Relaxed point defects in CuSCa2AlO3 (P4/nmm)

Each is one defect in a periodic cell, named by the atoms that it adds and removes. Nearby atoms may have rearranged, and its site needn't be the most stable one. Unless it was free, the lattice is the bulk crystal's, which may come from another functional.

O in place of one Al atom (Al15Ca32Cu16O49S16, charge -3), loosely relaxed in r2SCAN:
128
Lattice="7.3698 7.3698 0 -7.3698 7.3698 0 0 0 15.0534" pbc="T T T"
Cu -4.595 4.61 0.008
Cu -0.918 4.601 0.003
S 0.92 0.922 1.427
S 0.933 4.607 1.449
S -2.757 8.299 1.437
S 0.924 8.289 1.445
S 4.603 8.286 1.443
S 0.914 11.97 1.441
S -2.757 4.605 1.466
S 4.604 4.605 1.463
Ca 2.776 10.151 2.849
Ca -0.94 6.435 2.851
Ca 2.79 6.423 2.867
Ca -0.949 10.16 2.869
Ca -0.822 2.666 3.001
Ca 2.694 2.7 3.02
Ca 6.519 6.529 3.018
Ca -4.713 6.558 2.991
O -2.738 6.433 4.343
O 0.918 6.47 4.292
O -0.904 8.288 4.3
O 2.741 8.295 4.295
O 0.92 10.116 4.3
O 2.776 11.948 4.342
O 0.911 2.943 4.389
O -0.951 4.648 4.367
O 2.786 4.65 4.398
O 4.565 6.435 4.379
O -4.433 8.294 4.377
O 6.274 8.308 4.4
O -2.72 10.159 4.399
O 4.563 10.163 4.356
O -0.942 11.94 4.375
O 0.922 13.648 4.377
Al -2.779 4.619 4.644
Al 0.928 4.675 4.703
Al -2.704 8.303 4.7
Al 0.919 8.292 4.656
Al 4.538 8.286 4.699
Al 0.909 11.918 4.695
Al 4.61 4.613 4.757
Ca 2.447 2.465 6.129
Ca -1.034 2.864 6.108
Ca -4.546 6.389 6.114
Ca 6.723 6.74 6.133
Ca 2.749 10.132 6.249
Ca 2.808 6.406 6.261
Ca -0.917 6.459 6.251
Ca -0.963 10.184 6.255
O -2.795 4.631 6.454
O 4.635 4.634 6.528
O 0.878 4.786 6.496
O -2.595 8.232 6.495
O 0.921 8.291 6.456
O 4.423 8.338 6.495
O 0.969 11.813 6.494
O -6.003 7.824 6.782
O 0.374 1.487 6.995
O -1.11 2.952 8.545
O 2.767 6.449 8.53
O -4.555 10.097 8.516
O -0.905 10.118 8.536
O -0.89 13.789 8.523
O -4.509 6.35 8.587
O -0.933 6.433 8.554
O 2.76 10.147 8.553
Ca -2.779 4.615 8.72
Ca 0.883 4.569 8.711
Ca -2.77 8.281 8.719
Ca 0.929 8.28 8.729
Ca 4.644 8.324 8.71
Ca -2.756 11.967 8.703
Ca 0.932 11.981 8.719
Ca -6.348 8.183 8.959
Al -0.952 2.793 10.308
Al -0.915 6.437 10.342
Al 2.77 6.44 10.307
Al -4.583 10.134 10.298
Al -0.913 10.124 10.321
Al 2.772 10.126 10.341
Al -0.924 13.796 10.304
Al -4.56 6.401 10.37
O -0.912 0.925 10.608
O 0.92 2.755 10.598
O 2.774 4.596 10.641
O 4.614 6.443 10.642
O -0.91 4.611 10.724
O -6.435 6.435 10.675
O -2.742 6.437 10.716
O 0.932 6.442 10.65
O -4.594 8.276 10.673
O -0.909 8.282 10.655
O 2.764 8.28 10.65
O -2.751 10.122 10.66
O 0.926 10.122 10.659
O 4.596 10.12 10.72
O -0.915 11.964 10.656
O 2.772 11.953 10.718
Ca 0.936 4.595 12.139
Ca 0.929 8.281 12.146
Ca 4.613 8.277 12.141
Ca -2.758 11.969 12.136
Ca 0.92 0.923 12.171
Ca -2.749 4.589 12.187
Ca -2.751 8.29 12.158
Ca 0.919 11.963 12.158
S -0.91 2.755 13.511
S -4.603 6.442 13.514
S -0.908 6.445 13.515
S 2.773 6.438 13.495
S -4.603 10.133 13.492
S -0.921 10.132 13.501
S 2.764 10.123 13.517
S -0.924 13.812 13.492
Cu -2.756 2.769 15.027
Cu 0.927 2.763 15.024
Cu 2.772 4.595 15.037
Cu -2.762 6.444 15.028
Cu 0.931 6.442 15.018
Cu 4.611 6.44 15.023
Cu -4.604 8.294 15.033
Cu -0.916 8.287 15.026
Cu 2.768 8.285 15.026
Cu 6.443 8.28 15.032
Cu -2.765 10.142 15.024
Cu 0.921 10.134 15.017
Cu -0.928 11.981 15.044
Cu 0.914 13.816 15.02

O in place of one Al atom (Al15Ca32Cu16O49S16, charge -5), relaxed in r2SCAN:
128
Lattice="7.3698 7.3698 0 -7.3698 7.3698 0 0 0 15.0534" pbc="T T T"
S -2.753 4.592 1.449
S -2.767 8.285 1.433
S 0.924 8.281 1.41
S 4.618 8.285 1.434
S -2.771 11.96 1.449
S 0.923 11.959 1.425
S 0.925 0.926 1.451
S 0.923 4.579 1.453
Ca -0.961 6.427 2.846
Ca 2.809 6.432 2.844
Ca -0.976 10.136 2.847
Ca 2.819 10.134 2.846
Ca -4.681 6.509 2.984
Ca -0.836 13.885 2.988
Ca -0.783 2.693 3.103
Ca 2.644 2.703 3.103
O 0.923 6.527 4.096
O 0.92 10.088 4.182
O -2.762 2.773 4.349
O -2.751 6.416 4.34
O 4.601 6.429 4.331
O -0.928 8.294 4.301
O 2.772 8.297 4.304
O -0.947 11.899 4.339
O 0.928 13.57 4.278
O -0.935 4.685 4.381
O 2.79 4.697 4.379
O -4.461 8.26 4.36
O 6.318 8.265 4.389
O -2.757 10.148 4.375
O 2.796 11.889 4.353
O 0.928 3.001 4.534
Al 0.922 8.291 4.618
Al 0.922 11.856 4.638
Al -2.749 4.588 4.719
Al -2.73 8.283 4.69
Al 4.579 8.285 4.689
Al -2.768 11.969 4.726
Al 0.93 4.77 4.758
Ca -4.768 6.475 6.107
Ca -0.719 13.88 6.106
Ca -1.018 6.452 6.247
Ca 2.871 6.451 6.247
Ca -0.715 2.448 6.27
Ca -4.877 9.74 6.266
Ca -0.961 10.142 6.26
Ca 2.801 10.134 6.26
O 0.926 5.321 6.432
O 0.919 8.412 6.415
O 0.921 11.78 6.447
O -2.831 4.632 6.493
O -2.62 8.259 6.48
O 4.452 8.279 6.48
O -2.658 12.046 6.495
O -6.409 7.801 6.666
O 0.899 2.883 7.598
O -4.535 6.351 8.54
O 6.392 6.392 8.541
O -0.944 6.467 8.542
O 2.786 6.467 8.543
O -1.474 2.653 8.583
Ca 0.928 4.705 8.581
O -4.064 10.04 8.57
O -0.847 10.122 8.576
O 2.685 10.128 8.58
Ca 0.896 0.979 8.727
Ca -2.817 4.556 8.698
Ca -2.725 8.221 8.719
Ca 4.562 8.213 8.721
Ca 0.916 8.302 8.691
Ca -2.712 11.936 8.691
Ca 0.928 12.002 8.696
Al -1.012 2.734 10.279
Al -4.595 6.43 10.31
Al -0.925 6.411 10.319
Al 2.766 6.412 10.32
Al -4.521 10.106 10.267
Al -0.931 13.806 10.312
Al -0.905 10.115 10.368
Al 2.745 10.115 10.372
O 0.921 2.729 10.57
O -0.95 4.566 10.631
O 2.79 4.568 10.63
O -6.448 6.447 10.648
O -2.755 6.426 10.698
O 0.92 6.4 10.665
O 4.597 6.428 10.695
O -4.577 8.27 10.662
O -0.898 8.255 10.658
O 2.737 8.255 10.658
O 6.421 8.271 10.686
O 0.919 10.111 10.749
O -0.904 11.971 10.671
O 2.743 11.968 10.688
O -2.698 10.112 10.835
O 4.537 10.112 10.845
Ca 0.925 0.928 12.092
Ca 0.921 4.534 12.06
Ca 0.919 8.243 12.148
Ca -2.774 4.595 12.162
Ca -2.753 8.26 12.161
Ca 4.593 8.26 12.165
Ca -2.756 11.964 12.156
Ca 0.919 11.981 12.151
S -0.909 2.749 13.503
S -4.611 6.442 13.514
S -0.912 6.413 13.5
S 2.756 6.411 13.502
S -4.618 10.118 13.498
S -0.916 10.118 13.524
S 2.756 10.116 13.524
S -0.916 13.81 13.511
Cu -0.906 0.919 15.036
Cu 0.926 2.754 15.014
Cu -4.597 4.602 15.042
Cu -0.911 4.579 15.042
Cu 2.758 4.578 15.045
Cu -6.451 6.45 15.028
Cu -2.763 6.432 15.02
Cu 0.918 6.418 15.021
Cu 4.611 6.435 15.021
Cu -4.614 8.29 15.039
Cu -0.933 8.263 15.023
Cu 2.778 8.265 15.023
Cu -2.777 10.128 15.008
Cu 0.922 10.123 15.011
Cu 4.61 10.128 15.012
Cu -0.929 11.979 15.044

S in place of one Ca atom (Al16Ca31Cu16O48S17, charge -2), loosely relaxed in r2SCAN:
128
Lattice="7.3698 7.3698 0 -7.3698 7.3698 0 0 0 15.0534" pbc="T T T"
Cu -0.911 0.923 0.022
Cu 0.922 2.76 0.011
Cu -4.611 4.612 0.027
Cu -0.928 4.608 0.008
Cu 2.774 4.609 0.023
Cu -4.609 8.293 0.029
Cu -0.916 8.291 0.026
Cu 2.765 8.296 0.031
Cu 0.924 10.136 0.02
Cu -0.915 11.988 0.02
S 0.911 0.91 1.543
S -2.766 4.607 1.518
S 0.915 4.622 1.505
S 4.619 4.621 1.523
S -2.751 8.289 1.504
S 0.923 8.292 1.528
S 4.614 8.292 1.531
S 0.919 11.99 1.534
Ca 2.785 2.785 2.844
Ca -0.942 2.781 2.897
Ca -4.59 6.431 2.898
Ca -0.933 6.441 2.897
Ca 2.76 6.457 2.886
Ca 6.465 6.468 2.919
Ca -0.916 10.133 2.886
Ca 2.757 10.13 2.9
O 0.932 2.795 4.245
O -4.576 8.305 4.243
O -0.931 4.605 4.39
O 2.77 4.623 4.362
O -2.766 6.441 4.391
O 0.912 6.443 4.374
O 4.616 6.46 4.374
O -0.93 8.285 4.374
O 2.749 8.28 4.368
O -2.75 10.143 4.365
O 0.907 10.122 4.365
O 4.594 10.126 4.381
O -0.914 11.989 4.376
O 2.754 11.965 4.381
O -0.896 0.944 4.472
O -6.429 6.476 4.468
Al 0.971 0.973 4.616
Al -2.773 4.6 4.731
Al 0.918 4.597 4.691
Al 4.598 4.602 4.67
Al -2.776 8.29 4.691
Al 0.911 8.284 4.704
Al 4.596 8.302 4.73
Al 0.929 11.969 4.731
Ca 2.887 2.889 6.324
Ca 6.278 6.281 6.276
Ca -0.947 6.427 6.298
Ca 2.723 6.47 6.299
Ca -0.901 10.096 6.299
Ca 2.764 10.138 6.312
Ca -0.886 2.724 6.371
Ca -4.654 6.49 6.371
O -6.067 8.669 6.372
O -2.773 4.599 6.502
O 0.931 4.603 6.484
O 4.595 4.602 6.47
O -2.768 8.3 6.484
O 0.906 8.282 6.499
O 4.48 8.275 6.507
O 0.904 11.851 6.508
S 0.445 0.454 7.621
O 2.92 2.92 8.539
O -1.067 3.031 8.55
O 6.199 6.207 8.588
O -4.338 6.302 8.552
O -0.898 6.474 8.566
O 2.744 6.458 8.561
O -0.917 10.118 8.559
O 2.743 10.115 8.552
Ca -2.759 4.609 8.802
Ca 0.909 4.562 8.78
Ca 4.573 4.573 8.827
Ca -2.813 8.285 8.782
Ca 0.922 8.297 8.8
Ca 4.681 8.275 8.768
Ca 0.9 12.06 8.765
Al 2.727 2.728 10.287
Al -0.898 2.754 10.291
Al -4.62 6.475 10.291
Al 6.447 6.451 10.33
Al 2.768 10.141 10.336
Al 2.762 6.446 10.355
Al -0.923 6.45 10.364
Al -0.927 10.135 10.352
O -2.768 2.768 10.695
O 0.915 2.808 10.682
O -4.605 4.604 10.693
O -0.911 4.625 10.735
O 2.752 4.607 10.699
O 4.584 6.443 10.737
O -2.748 6.46 10.733
O 0.924 6.462 10.692
O -4.566 8.287 10.684
O -0.91 8.297 10.693
O 2.756 8.295 10.682
O 6.388 8.288 10.659
O -2.765 10.126 10.702
O 0.922 10.131 10.679
O -0.93 11.958 10.737
O 0.915 13.762 10.658
Ca 0.911 0.915 12.005
Ca -2.763 4.609 12.146
Ca 0.922 4.604 12.164
Ca 4.591 4.594 12.16
Ca -2.769 8.295 12.161
Ca 0.925 8.298 12.164
Ca 4.602 8.301 12.152
Ca 0.927 11.976 12.152
S -0.916 2.755 13.576
S 2.752 2.757 13.583
S -4.616 6.454 13.572
S -0.914 6.458 13.57
S 2.761 6.459 13.58
S 6.453 6.456 13.564
S -0.909 10.134 13.579
S 2.757 10.134 13.58
Cu -2.765 2.767 15.042
Cu -2.764 6.445 15.029
Cu -6.448 6.465 15.035
Cu 0.918 6.456 15.048
Cu 4.615 6.455 15.036
Cu -2.759 10.147 15.033

S in place of one Ca atom (Al16Ca31Cu16O48S17, charge -4), relaxed in r2SCAN:
128
Lattice="7.3698 7.3698 0 -7.3698 7.3698 0 0 0 15.0534" pbc="T T T"
Cu 0.942 6.399 0.027
Cu -0.83 8.289 0.025
Cu 2.757 8.293 0.04
Cu 0.947 10.176 0.028
Cu -0.761 0.924 0.087
Cu -0.837 4.524 0.095
Cu 4.637 6.493 0.094
Cu 4.628 10.083 0.092
Cu -0.835 12.056 0.096
Cu -4.627 8.3 0.171
Cu -2.577 10.133 0.244
Cu 2.798 4.73 0.296
Cu -2.562 6.447 0.251
Cu 2.802 11.85 0.308
S 0.915 4.636 1.625
S -6.434 8.289 1.617
S 0.937 8.289 1.572
S 4.619 8.29 1.58
S 0.912 11.942 1.627
S -2.692 4.554 1.697
S -2.694 8.29 1.655
S -2.698 12.024 1.694
Ca -0.874 2.746 2.893
Ca 2.737 2.762 2.891
Ca -4.632 6.45 2.89
Ca -0.888 6.451 2.925
Ca 2.753 6.453 2.917
Ca -0.889 10.13 2.924
Ca 2.753 10.128 2.918
Ca -0.875 13.835 2.893
O 0.923 2.767 4.45
O -0.914 4.606 4.387
O 2.756 4.61 4.439
O -2.763 6.452 4.407
O 0.925 6.462 4.447
O 4.605 6.458 4.409
O -4.613 8.29 4.414
O 2.753 8.291 4.392
O 6.441 8.29 4.439
O -2.764 10.129 4.406
O 0.926 10.12 4.446
O 4.605 10.123 4.407
O -0.916 11.975 4.387
O 2.757 11.972 4.44
O 0.922 13.813 4.448
O -0.909 8.291 4.463
Al 0.916 0.92 4.747
Al -2.76 4.605 4.688
Al 0.914 4.612 4.726
Al 4.608 4.606 4.689
Al -2.767 8.291 4.719
Al 4.593 8.291 4.721
Al 0.913 11.97 4.725
Al 0.925 8.292 4.766
Ca -0.967 2.801 6.262
Ca 2.765 2.766 6.306
Ca -4.603 6.446 6.306
Ca -0.931 6.416 6.286
Ca 6.402 6.412 6.262
Ca 2.768 6.456 6.308
Ca 2.771 10.127 6.307
Ca -0.934 10.166 6.286
O 0.908 0.921 6.535
O -2.701 4.588 6.478
O 0.832 4.652 6.508
O -2.779 8.291 6.51
O 4.504 8.295 6.506
O 0.832 11.932 6.508
O -2.703 11.993 6.479
O 0.973 8.292 6.554
O 2.808 3.291 8.42
O -4.553 5.92 8.419
O -1.212 2.755 8.479
O 6.141 6.462 8.475
O -0.897 6.505 8.567
O 2.706 6.5 8.602
O -0.899 10.076 8.566
O 2.708 10.082 8.602
Ca 0.607 0.922 8.8
Ca -2.807 4.561 8.783
Ca 0.957 4.706 8.766
Ca 4.556 4.651 8.781
Ca -2.578 8.289 8.763
Ca 0.935 8.291 8.842
Ca 4.517 8.292 8.796
Ca 0.964 11.87 8.761
O -4.652 8.291 9.438
Al -4.712 6.553 10.123
Al -4.71 10.027 10.124
O 0.811 2.911 10.223
O 0.804 13.665 10.202
Al -0.998 2.763 10.274
Al 6.367 6.449 10.268
Al 2.731 6.436 10.416
Al -0.97 6.464 10.371
Al -0.972 10.119 10.37
Al 2.733 10.148 10.415
O 6.314 8.29 10.517
O -2.846 6.572 10.631
O -2.85 10.009 10.632
O -1.035 4.639 10.675
O 0.883 6.428 10.717
O 4.547 6.437 10.725
O -0.9 8.292 10.73
O 2.715 8.293 10.733
O 4.549 10.147 10.723
O 0.883 10.158 10.714
O -1.04 11.942 10.674
O 2.736 4.594 10.763
O 2.737 11.99 10.764
S -5.45 8.266 11.957
Ca 0.897 4.506 12.092
Ca 0.895 12.084 12.085
Ca 4.535 4.552 12.181
Ca -2.833 4.66 12.18
Ca 0.91 8.293 12.231
Ca 4.664 8.292 12.177
Ca -2.83 8.29 12.306
S -1.032 2.833 13.598
S -0.889 6.438 13.604
S 6.338 6.379 13.599
S 2.771 6.472 13.608
S -0.892 10.144 13.609
S 2.769 10.115 13.605
Cu 1.007 2.089 13.687
Cu -6.355 7.092 13.737
S 2.992 3.007 13.944
S -4.363 6.201 13.959

S in place of one Ca atom (Al16Ca31Cu16O48S17, charge -3, atomic moments summing to 0.8 μB), relaxed in r2SCAN:
128
Lattice="7.3698 7.3698 0 -7.3698 7.3698 0 0 0 15.0534" pbc="T T T"
Cu 0.92 6.403 0.032
Cu -0.894 8.302 0.036
Cu 2.745 8.296 0.035
Cu 0.925 10.128 0.02
Cu -0.829 1.024 0.092
Cu -0.808 4.494 0.08
Cu 2.657 4.498 0.081
Cu -4.703 8.411 0.095
Cu -2.774 10.13 0.092
Cu 4.608 10.121 0.091
Cu -0.872 11.93 0.175
Cu 2.724 11.931 0.178
Cu -2.516 6.392 0.294
Cu 4.383 6.391 0.284
S 0.923 4.607 1.592
S -6.451 8.287 1.576
S -2.727 8.318 1.611
S 0.923 8.299 1.56
S 4.571 8.316 1.612
S 0.922 11.932 1.625
S -2.717 4.55 1.662
S -2.807 11.923 1.664
Ca -0.88 2.757 2.895
Ca 2.723 2.759 2.895
Ca -4.631 6.46 2.889
Ca -0.896 6.455 2.922
Ca 2.739 6.455 2.921
Ca -0.905 10.132 2.922
Ca 2.747 10.13 2.922
Ca -0.896 13.83 2.891
O -0.915 0.926 4.418
O -2.759 2.767 4.374
O -4.609 4.61 4.412
O -0.911 4.619 4.411
O 2.751 4.621 4.417
O -6.448 6.453 4.431
O -2.764 6.461 4.422
O 0.92 6.473 4.411
O 4.607 6.461 4.419
O -4.612 8.297 4.41
O -0.914 8.3 4.431
O 2.754 8.298 4.429
O -2.77 10.14 4.374
O -0.918 11.981 4.412
O 0.921 2.781 4.462
O 0.921 10.131 4.468
Al -2.76 4.609 4.692
Al 0.92 4.632 4.733
Al 4.601 4.61 4.691
Al -2.766 8.307 4.709
Al 4.607 8.306 4.711
Al 0.922 11.982 4.736
Al 0.922 0.928 4.75
Al 0.92 8.298 4.764
Ca -0.952 2.814 6.264
Ca 2.796 2.812 6.263
Ca -4.598 6.45 6.294
Ca 6.435 6.446 6.292
Ca -0.914 6.453 6.305
Ca 2.754 6.457 6.307
Ca -0.961 10.142 6.285
Ca 2.802 10.142 6.286
O -2.735 4.552 6.481
O 0.911 4.711 6.519
O -6.439 8.296 6.538
O -2.745 8.373 6.497
O 4.575 8.368 6.498
O -2.783 11.926 6.479
O 0.919 11.99 6.524
O 0.922 8.254 6.552
O -4.126 6.378 8.427
O 5.962 6.387 8.425
O -0.908 3.007 8.495
O 2.737 3.031 8.489
O -0.894 6.5 8.602
O 2.727 6.502 8.602
O -0.874 10.099 8.562
O 2.716 10.093 8.565
Ca 0.915 1.2 8.798
Ca -2.714 4.637 8.774
Ca 4.546 4.644 8.771
Ca 0.917 4.689 8.804
Ca -2.697 8.251 8.762
Ca 0.916 8.272 8.831
Ca 4.543 8.257 8.765
Ca 0.925 11.797 8.762
O -6.452 6.485 9.59
Al -4.678 6.516 10.149
Al 6.514 6.514 10.145
Al -0.915 2.823 10.292
Al 2.752 2.831 10.282
O -4.502 8.377 10.264
O 6.345 8.367 10.295
Al -0.949 6.482 10.413
Al 2.783 6.481 10.413
Al -0.934 10.148 10.36
Al 2.77 10.147 10.364
O 0.919 2.878 10.55
O -0.816 12.025 10.648
O -2.776 2.854 10.664
O -0.93 4.66 10.732
O 2.763 4.662 10.738
O 0.916 6.507 10.723
O -0.978 8.318 10.736
O 2.809 8.316 10.736
O 0.917 10.08 10.706
O -2.756 10.232 10.66
O 2.653 12.02 10.651
O -2.796 6.456 10.758
O 4.629 6.455 10.754
S -6.415 7.172 12.055
Ca -2.938 8.302 12.119
Ca 4.765 8.298 12.125
Ca 0.918 4.595 12.186
Ca -2.804 4.653 12.18
Ca 4.638 4.654 12.179
Ca 0.917 8.292 12.226
Ca 0.916 11.903 12.215
Cu 0.918 1.668 13.193
S -0.978 2.813 13.59
S 2.816 2.818 13.59
S -0.902 6.46 13.607
S 2.745 6.462 13.609
S -0.945 10.135 13.604
S 2.782 10.137 13.602
S -4.275 6.381 13.948
S 6.134 6.376 13.929
Cu -6.438 6.704 14.311

S in place of one Cu atom (Al16Ca32Cu15O48S17, charge +1), loosely relaxed in r2SCAN:
128
Lattice="7.3698 7.3698 0 -7.3698 7.3698 0 0 0 15.0534" pbc="T T T"
Cu -0.887 4.564 0.029
Cu -4.62 4.665 0.017
Cu 2.761 8.288 0.033
Cu -0.925 11.975 0.032
S -4.474 8.712 0.841
S 0.678 0.853 1.424
S -2.758 4.6 1.509
S 0.932 4.557 1.492
S -2.472 8.186 1.484
S 0.91 8.275 1.452
S 4.607 8.272 1.455
S -2.773 11.926 1.486
S 0.917 11.972 1.51
Ca -0.936 2.778 2.921
Ca -4.606 6.42 2.904
Ca -0.883 6.391 2.933
Ca 2.763 6.432 2.904
Ca 2.762 10.143 2.896
Ca -0.899 10.157 2.928
Ca -0.946 13.779 2.918
Ca 2.757 2.868 3.027
O -4.603 8.295 4.329
O -0.921 0.92 4.387
O 0.914 2.77 4.418
O -4.606 4.608 4.39
O -0.924 4.601 4.416
O -2.762 6.448 4.378
O 0.922 6.445 4.398
O 4.608 6.447 4.388
O -6.446 6.451 4.371
O -0.917 8.289 4.393
O 2.763 8.286 4.357
O -2.754 10.143 4.414
O 0.928 10.136 4.394
O 4.6 10.134 4.387
O -0.916 11.979 4.412
O 2.765 4.638 4.466
Al -2.77 4.606 4.73
Al -6.448 8.287 4.722
Al -2.76 8.289 4.722
Al 0.923 8.292 4.725
Al 4.605 8.291 4.719
Al 0.928 11.98 4.729
Al 0.914 4.613 4.764
Al -2.753 11.986 4.76
Ca -0.931 2.763 6.29
Ca -4.606 6.446 6.296
Ca -0.928 6.453 6.296
Ca 2.763 6.463 6.286
Ca -4.603 10.125 6.314
Ca -0.914 10.136 6.291
Ca 2.765 10.133 6.284
Ca -0.913 13.822 6.293
O -2.772 4.61 6.516
O 0.895 4.609 6.54
O -6.422 8.279 6.506
O -2.79 8.281 6.507
O 0.934 8.298 6.509
O 4.595 8.293 6.504
O -2.736 11.987 6.537
O 0.928 11.984 6.515
O -0.925 2.747 8.541
O -4.603 6.451 8.545
O -0.939 6.461 8.541
O 2.764 6.475 8.526
O 6.457 6.46 8.541
O -4.607 10.12 8.549
O -0.917 10.122 8.543
O 2.757 10.12 8.535
Ca -2.771 4.604 8.785
Ca 0.917 4.608 8.793
Ca -6.446 8.286 8.783
Ca -2.769 8.29 8.783
Ca 0.916 8.291 8.775
Ca 4.607 8.294 8.772
Ca -2.763 11.975 8.791
Ca 0.925 11.979 8.785
Al -0.925 2.758 10.331
Al 2.762 2.765 10.341
Al -4.608 6.443 10.335
Al -0.928 6.452 10.33
Al 2.761 6.457 10.31
Al 6.451 6.451 10.33
Al -0.923 10.13 10.333
Al 2.761 10.129 10.322
O -0.928 4.605 10.646
O 2.761 4.619 10.617
O 0.918 6.454 10.641
O 4.605 6.453 10.639
O 2.761 11.967 10.635
O -0.919 0.919 10.673
O 0.917 2.764 10.658
O -2.768 6.444 10.661
O -4.608 8.288 10.652
O -0.928 8.291 10.673
O 2.76 8.291 10.655
O -2.765 10.135 10.666
O 0.919 10.13 10.664
O 4.603 10.129 10.661
O -0.921 11.975 10.65
O 0.922 13.814 10.659
Ca -2.785 4.607 12.144
Ca 0.919 4.624 12.12
Ca 4.596 4.626 12.119
Ca -6.438 8.274 12.142
Ca -2.783 8.274 12.146
Ca 0.927 8.288 12.138
Ca 4.595 8.288 12.137
Ca 0.94 11.98 12.146
S 2.743 2.853 13.394
S -0.938 2.766 13.548
S -4.609 6.434 13.53
S -0.888 6.422 13.517
S 6.412 6.414 13.514
S 2.76 6.47 13.533
S 2.76 10.127 13.55
S -0.917 10.141 13.555
Cu 0.969 2.633 14.897
Cu -2.724 6.36 14.93
Cu -2.818 10.105 14.871
Cu 0.891 13.804 14.942
Cu -2.806 2.805 15.026
Cu 2.736 4.597 15.021
Cu 0.934 6.401 15.024
Cu 4.568 6.391 15.023
Cu -0.865 8.292 14.97
Cu 6.347 8.267 14.974
Cu 0.957 10.167 15.027

S in place of one Al atom (Al15Ca32Cu16O48S17, charge +1), loosely relaxed in r2SCAN:
128
Lattice="7.3698 7.3698 0 -7.3698 7.3698 0 0 0 15.0534" pbc="T T T"
Cu -0.911 0.923 0.005
Cu 2.77 4.607 0.02
Cu -0.936 8.278 0.019
Cu -0.925 11.98 0.025
Cu 2.757 11.959 0.017
S -2.749 4.591 1.508
S 0.913 4.611 1.493
S 4.606 4.609 1.526
S -6.432 8.278 1.491
S -2.786 8.296 1.528
S 0.914 8.299 1.494
S 4.604 8.297 1.492
S 0.916 11.993 1.531
Ca -4.539 6.382 2.748
Ca 2.695 2.827 2.885
Ca -0.916 6.44 2.865
Ca 2.765 6.451 2.871
Ca 6.387 6.518 2.885
Ca -0.927 10.137 2.863
Ca 2.773 10.127 2.865
Ca -0.868 2.712 2.986
O -4.637 4.644 4.364
O 2.785 4.643 4.405
O -0.951 4.65 4.424
O 4.572 6.428 4.406
O -2.799 6.477 4.363
O 0.917 6.475 4.361
O -0.904 8.296 4.385
O 2.74 8.296 4.363
O -2.804 10.098 4.391
O 0.916 10.116 4.386
O 4.562 10.161 4.421
O -0.886 12.02 4.392
O 0.949 2.937 4.468
O -6.371 6.493 4.514
O -4.643 8.214 4.507
O 6.28 8.263 4.469
Al -2.775 4.616 4.703
Al 4.602 4.609 4.701
Al 0.925 4.694 4.743
S -6.247 8.092 4.661
Al -2.673 8.277 4.748
Al 0.923 8.29 4.71
Al 4.524 8.288 4.743
Al 0.934 11.884 4.749
Ca -0.928 2.775 6.169
Ca 2.78 2.892 6.245
Ca 6.32 6.435 6.247
O -6.348 8.198 6.223
Ca -4.47 6.315 6.334
Ca -0.882 6.448 6.307
Ca 2.741 6.468 6.296
Ca -0.905 10.118 6.313
Ca 2.766 10.099 6.307
O -2.791 4.634 6.511
O 0.936 4.736 6.541
O -2.73 8.266 6.521
O 0.922 8.292 6.508
O 4.475 8.277 6.541
O -2.732 11.946 6.506
O 0.942 11.944 6.521
O -0.872 2.715 8.491
O -4.63 6.471 8.546
O 6.487 6.488 8.513
O -4.64 10.098 8.514
O -0.914 10.125 8.548
O 2.763 6.448 8.555
O -0.923 6.454 8.554
O 2.756 10.134 8.554
Ca -2.751 4.596 8.807
Ca 0.927 4.622 8.795
Ca 4.603 4.611 8.801
Ca -6.438 8.284 8.842
Ca -2.746 8.282 8.797
Ca 0.92 8.295 8.794
Ca 4.589 8.286 8.795
Ca 0.927 11.957 8.798
Al -0.908 2.752 10.305
Al 2.76 2.76 10.322
Al -4.603 6.445 10.347
Al -0.92 6.45 10.346
Al 2.766 6.448 10.346
Al 6.454 6.453 10.321
Al -0.917 10.129 10.34
Al 2.761 10.131 10.346
O -0.909 0.919 10.65
O -2.752 2.759 10.622
O 0.925 2.752 10.647
O -0.917 4.595 10.626
O 2.766 4.598 10.645
O 4.615 6.448 10.644
O -2.766 10.131 10.63
O -0.921 11.98 10.63
O -4.602 4.605 10.657
O -2.764 6.444 10.658
O 0.921 6.445 10.664
O -6.447 6.452 10.654
O -4.609 8.289 10.655
O -0.923 8.291 10.67
O 2.766 8.291 10.667
O 0.92 10.134 10.672
Ca 0.922 0.921 12.177
Ca -2.754 4.595 12.157
Ca 0.921 4.597 12.159
Ca -2.766 8.293 12.165
Ca 0.922 8.289 12.171
Ca 4.616 8.291 12.159
Ca -2.761 11.975 12.156
Ca 0.917 11.977 12.165
S -0.919 2.76 13.536
S 2.768 2.768 13.539
S -4.598 6.438 13.539
S -0.93 6.448 13.539
S 2.768 6.443 13.538
S 2.763 10.137 13.541
S -0.926 13.811 13.539
S -0.929 10.137 13.555
Cu -2.76 2.76 15.025
Cu 0.923 2.764 15.029
Cu -0.921 4.604 15.047
Cu -2.762 6.443 15.031
Cu 4.607 6.449 15.029
Cu 0.92 6.451 15.022
Cu -4.605 8.292 15.025
Cu -2.77 10.136 15.039
Cu 0.917 10.133 15.028
Cu 0.916 13.816 15.021
Cu 2.76 8.292 15.051
